Relaxed crystal structures

CsFe2Te2 (Cmmm), relaxed in r2SCAN:
{"group": "Cmmm", "cell": {"a": 5.851, "b": 16.532, "c": 6.027}, "sites": [["Cs", "2a", 0, 0, 0], ["Cs", "2c", 0.5, 0, 0.5], ["Fe", "8m", 0.25, 0.25, 0.2149], ["Te", "4i", 0, 0.3589, 0], ["Te", "4j", 0, 0.1584, 0.5]]}

LiFe3Te4 (P-43m), relaxed in r2SCAN:
{"group": "P-43m", "cell": {"a": 6.118}, "sites": [["Li", "1a", 0, 0, 0], ["Fe", "3c", 0, 0.5, 0.5], ["Te", "4e", 0.2582, 0.2582, 0.2582]]}

Ta3MnFe4Sb4 (P-43m), relaxed in r2SCAN:
{"group": "P-43m", "cell": {"a": 5.918}, "sites": [["Mn", "1a", 0, 0, 0], ["Ta", "3c", 0, 0.5, 0.5], ["Sb", "1b", 0.5, 0.5, 0.5], ["Sb", "3d", 0.5, 0, 0], ["Fe", "4e", 0.25, 0.25, 0.25]]}

Ta3CrFe4Sb4 (P-43m), relaxed in r2SCAN:
{"group": "P-43m", "cell": {"a": 5.906}, "sites": [["Cr", "1a", 0, 0, 0], ["Ta", "3c", 0, 0.5, 0.5], ["Sb", "1b", 0.5, 0.5, 0.5], ["Sb", "3d", 0.5, 0, 0], ["Fe", "4e", 0.2507, 0.2507, 0.2507]]}

Ta3MnFe8Al4 (Pm-3m), relaxed in r2SCAN:
{"group": "Pm-3m", "cell": {"a": 5.813}, "sites": [["Mn", "1a", 0, 0, 0], ["Ta", "3c", 0, 0.5, 0.5], ["Al", "1b", 0.5, 0.5, 0.5], ["Al", "3d", 0.5, 0, 0], ["Fe", "8g", 0.2456, 0.2456, 0.2456]]}

Ti6MnFe14Si7 (R-3), relaxed in r2SCAN:
{"group": "R-3", "cell": {"a": 10.536, "c": 9.753}, "sites": [["Mn", "3a", 0, 0, 0], ["Ti", "18f", 0.4284, 0.1429, 0.0004], ["Si", "3b", 0, 0, 0.5], ["Si", "18f", 0.4291, 0.1429, 0.4997], ["Fe", "6c", 0, 0, 0.2472], ["Fe", "18f", 0.4307, 0.1444, 0.251], ["Fe", "18f", 0.4284, 0.1429, 0.7501]]}

Ti6CrFe14Si7 (R-3), relaxed in r2SCAN:
{"group": "R-3", "cell": {"a": 10.535, "c": 9.754}, "sites": [["Cr", "3a", 0, 0, 0], ["Ti", "18f", 0.4284, 0.1428, 0.0002], ["Si", "3b", 0, 0, 0.5], ["Si", "18f", 0.4297, 0.1438, 0.4993], ["Fe", "6c", 0, 0, 0.2484], ["Fe", "18f", 0.4301, 0.1441, 0.2506], ["Fe", "18f", 0.4285, 0.1428, 0.75]]}

Ti6CrFe14AlSi6 (R-3), relaxed in r2SCAN:
{"group": "R-3", "cell": {"a": 10.561, "c": 9.772}, "sites": [["Cr", "3a", 0, 0, 0], ["Ti", "18f", 0.4283, 0.1431, 0.0003], ["Al", "3b", 0, 0, 0.5], ["Si", "18f", 0.4284, 0.1427, 0.5003], ["Fe", "6c", 0, 0, 0.2428], ["Fe", "18f", 0.4325, 0.1462, 0.2516], ["Fe", "18f", 0.4255, 0.1403, 0.7492]]}

Ti6Fe15Si7 (R-3), relaxed in r2SCAN:
{"group": "R-3", "cell": {"a": 10.535, "c": 9.753}, "sites": [["Fe", "3a", 0, 0, 0], ["Ti", "18f", 0.4284, 0.1431, 0.0006], ["Si", "3b", 0, 0, 0.5], ["Si", "18f", 0.4287, 0.1423, 0.5001], ["Fe", "6c", 0, 0, 0.2474], ["Fe", "18f", 0.4313, 0.1446, 0.2513], ["Fe", "18f", 0.4284, 0.1431, 0.7502]]}

Ti6MnFe14Si7 (R3), relaxed in r2SCAN:
{"group": "R3", "cell": {"a": 10.537, "c": 9.763}, "sites": [["Fe", "3a", 0, 0, 0], ["Mn", "3a", 0, 0, 0.2422], ["Fe", "3a", 0, 0, 0.7529], ["Si", "3a", 0, 0, 0.5003], ["Ti", "9b", 0.4284, 0.1433, 0.001], ["Ti", "9b", 0.571, 0.8565, 0.9996], ["Si", "9b", 0.4282, 0.1419, 0.5006], ["Si", "9b", 0.5717, 0.8577, 0.5001], ["Fe", "9b", 0.4328, 0.1457, 0.2519], ["Fe", "9b", 0.5692, 0.8556, 0.7491], ["Fe", "9b", 0.4279, 0.1426, 0.7509], ["Fe", "9b", 0.5713, 0.8568, 0.25]]}
